Relaxed structures: P-3m1 Ti2O(0001) on P41212 SiO2(101)

6 cells of Ti2O(0001) on 1 of SiO2(101), with [1-100] along [010]; the film is strained by −3.0% and −4.4% in the plane and +2.7% along its normal. The learned potential PET-MAD placed the film on the substrate, for up to three pairs of terminations. DFT then relaxed up to 6 Å on each side of the interface, with the rest of the substrate held and the rest of the film rigid, and the same atoms of each slab alone.

The interface (58 O, 20 Si and 36 Ti atoms), relaxed in r2SCAN+rVV10:
114
Lattice="4.9536 0 0 0 8.4577 0 0 0 48" pbc="T T F"
O 3.907 5.023 6.905
Si 4.208 5.911 8.121
O 3.921 7.579 8.059
O 0.823 5.942 8.661
O 2.117 0.856 8.871
O 4.556 1.629 8.87
Si 1.109 2.041 8.978
Si 3.637 0.254 9.106
O 1.571 3.469 9.323
O 3.326 5.465 9.482
Si 1.78 5.123 9.615
O 3.789 8.297 10.649
O 1.321 5.317 11.14
Si 3.987 0.318 12.186
O 3.653 1.9 12.188
O 0.569 0.077 12.618
Si 0.964 4.868 12.629
O 4.385 4.381 12.722
O 1.908 3.646 13.095
Si 3.441 3.158 13.188
O 3.046 7.95 13.199
O 1.174 6.131 13.608
Si 1.513 7.708 13.632
O 3.779 2.687 14.693
O 1.302 8.242 15.139
Si 3.989 3.22 16.199
O 3.651 4.797 16.224
O 0.569 2.978 16.633
Si 0.964 7.77 16.644
O 4.385 7.282 16.737
O 1.908 6.547 17.11
O 3.046 2.393 17.214
Si 3.441 6.06 17.203
O 1.174 0.575 17.623
Si 1.513 2.152 17.648
O 3.779 5.588 18.708
O 1.302 2.685 19.154
Si 3.989 6.121 20.215
O 3.651 7.698 20.239
O 0.569 5.88 20.648
Si 0.964 2.213 20.659
O 4.385 1.726 20.752
O 1.908 0.991 21.125
Si 3.441 0.503 21.218
O 3.046 5.295 21.229
O 1.181 3.468 21.628
Si 1.509 5.041 21.666
O 3.835 0.086 22.721
O 1.249 5.487 23.204
Si 4.473 0.509 24.137
O 0.999 8.297 24.22
O 4.563 2.065 24.441
O 2.956 3.976 24.511
Si 1.671 4.907 24.655
O 3.51 8.274 25.252
Si 1.973 7.821 25.397
O 0.446 4.235 25.489
Si 4.006 3.195 25.569
O 2.008 6.212 25.606
O 1.46 8.398 26.834
Ti 0.563 4.185 27.608
Ti 0.692 1.515 27.966
Ti 3.195 5.575 28.02
Ti 3.152 0.056 28.088
Ti 3.168 2.88 28.075
Ti 0.63 6.995 28.127
Ti 4.789 0.042 30.24
Ti 4.758 2.878 30.217
Ti 2.215 4.271 30.201
Ti 2.314 7.064 30.241
Ti 2.284 1.437 30.256
Ti 4.752 5.622 30.252
O 1.467 0.021 31.597
O 3.941 1.444 31.59
O 1.45 2.85 31.588
O 3.908 4.251 31.591
O 1.458 5.668 31.595
O 3.945 7.077 31.594
Ti 3.111 0.029 32.938
Ti 0.632 1.439 32.937
Ti 3.106 2.847 32.937
Ti 0.629 4.255 32.94
Ti 3.107 5.666 32.939
Ti 0.631 7.076 32.94
Ti 4.727 0.03 35.173
Ti 2.251 1.439 35.173
Ti 4.727 2.849 35.173
Ti 2.251 4.258 35.173
Ti 4.727 5.668 35.173
Ti 2.251 7.078 35.173
O 1.426 0.029 36.519
O 3.903 1.439 36.519
O 1.426 2.849 36.519
O 3.903 4.258 36.519
O 1.426 5.668 36.519
O 3.903 7.077 36.519
Ti 3.074 0.026 37.839
Ti 0.597 1.436 37.839
Ti 3.074 2.846 37.839
Ti 0.597 4.255 37.839
Ti 3.074 5.665 37.839
Ti 0.597 7.074 37.839
Ti 4.713 0.026 40.201
Ti 2.236 1.436 40.201
Ti 4.713 2.845 40.201
Ti 2.236 4.255 40.201
Ti 4.713 5.665 40.201
Ti 2.236 7.074 40.201
O 1.4 0.026 41.137
O 3.876 1.435 41.137
O 1.4 2.845 41.137
O 3.876 4.255 41.137
O 1.4 5.664 41.137
O 3.876 7.074 41.137

The strained slab of P-3m1 Ti2O(0001) alone (18 O and 36 Ti atoms), relaxed in r2SCAN+rVV10:
54
Lattice="4.9536 0 0 0 8.4577 0 0 0 26.88" pbc="T T F"
Ti 2.907 0.123 6.906
Ti 0.43 1.533 6.906
Ti 2.907 2.942 6.906
Ti 0.43 4.352 6.906
Ti 2.907 5.762 6.906
Ti 0.43 7.171 6.906
Ti 4.534 0.123 9.118
Ti 2.057 1.533 9.118
Ti 4.534 2.942 9.118
Ti 2.057 4.352 9.118
Ti 4.534 5.762 9.118
Ti 2.057 7.171 9.118
O 1.232 0.123 10.471
O 3.709 1.533 10.471
O 1.232 2.942 10.471
O 3.709 4.352 10.471
O 1.232 5.762 10.471
O 3.709 7.171 10.471
Ti 2.886 0.123 11.822
Ti 0.409 1.533 11.822
Ti 2.886 2.942 11.822
Ti 0.409 4.352 11.822
Ti 2.886 5.761 11.822
Ti 0.409 7.171 11.822
Ti 4.504 0.123 14.055
Ti 2.027 1.533 14.055
Ti 4.504 2.942 14.055
Ti 2.027 4.352 14.055
Ti 4.504 5.762 14.055
Ti 2.027 7.171 14.055
O 1.203 0.123 15.402
O 3.68 1.533 15.402
O 1.203 2.942 15.402
O 3.68 4.352 15.402
O 1.203 5.761 15.402
O 3.68 7.171 15.402
Ti 2.85 0.12 16.722
Ti 0.374 1.53 16.722
Ti 2.85 2.939 16.722
Ti 0.374 4.349 16.722
Ti 2.85 5.758 16.722
Ti 0.374 7.168 16.722
Ti 4.49 0.12 19.084
Ti 2.013 1.529 19.084
Ti 4.49 2.939 19.084
Ti 2.013 4.348 19.084
Ti 4.49 5.758 19.084
Ti 2.013 7.168 19.084
O 1.176 0.119 20.02
O 3.653 1.529 20.02
O 1.176 2.939 20.02
O 3.653 4.348 20.02
O 1.176 5.758 20.02
O 3.653 7.168 20.02
